Relaxed crystal structures

CoNi8 (I4/mmm), relaxed in r2SCAN:
{"group": "I4/mmm", "cell": {"a": 7.366, "c": 3.49}, "sites": [["Co", "2a", 0, 0, 0], ["Ni", "8h", 0.3349, 0.3349, 0], ["Ni", "8i", 0.3323, 0, 0]]}

CoNi3 (P63/mmc), relaxed in r2SCAN:
{"group": "P6_3/mmc", "cell": {"a": 4.922, "c": 4.039}, "sites": [["Co", "2c", "1/3", "2/3", 0.25], ["Ni", "6h", 0.8331, 0.6662, 0.25]]}

Co2Ni3 (P4132), relaxed in r2SCAN:
{"group": "P4_132", "cell": {"a": 6.008}, "sites": [["Co", "8c", 0.0619, 0.0619, 0.0619], ["Ni", "12d", 0.125, 0.2038, 0.4538]]}

CoNi (P4/mmm), relaxed in r2SCAN:
{"group": "P4/mmm", "cell": {"a": 2.43, "c": 3.602}, "sites": [["Co", "1a", 0, 0, 0], ["Ni", "1d", 0.5, 0.5, 0.5]]}

Co39Ni40 (I4/m), relaxed in r2SCAN:
{"group": "I4/m", "cell": {"a": 10.856, "c": 14.367}, "sites": [["Co", "2b", 0, 0, 0.5], ["Co", "4c", 0, 0.5, 0], ["Co", "4d", 0, 0.5, 0.25], ["Co", "4e", 0, 0, 0.2491], ["Co", "8h", 0.0975, 0.1951, 0], ["Co", "8h", 0.2987, 0.0995, 0], ["Co", "8h", 0.1988, 0.3959, 0], ["Co", "8h", 0.4008, 0.2996, 0], ["Co", "16i", 0.0997, 0.1998, 0.25], ["Co", "16i", 0.2996, 0.1, 0.2496], ["Ni", "16i", 0.1493, 0.0499, 0.1248], ["Ni", "16i", 0.0499, 0.3494, 0.1248], ["Ni", "16i", 0.2499, 0.2495, 0.1249], ["Ni", "16i", 0.4506, 0.15, 0.1247], ["Ni", "16i", 0.3501, 0.4494, 0.1247]]}

CoNi5 (P-6m2), relaxed in r2SCAN:
{"group": "P-6m2", "cell": {"a": 2.456, "c": 12.135}, "sites": [["Co", "1a", 0, 0, 0], ["Ni", "2h", "1/3", "2/3", 0.1653], ["Ni", "2g", 0, 0, 0.3328], ["Ni", "1d", "1/3", "2/3", 0.5]]}
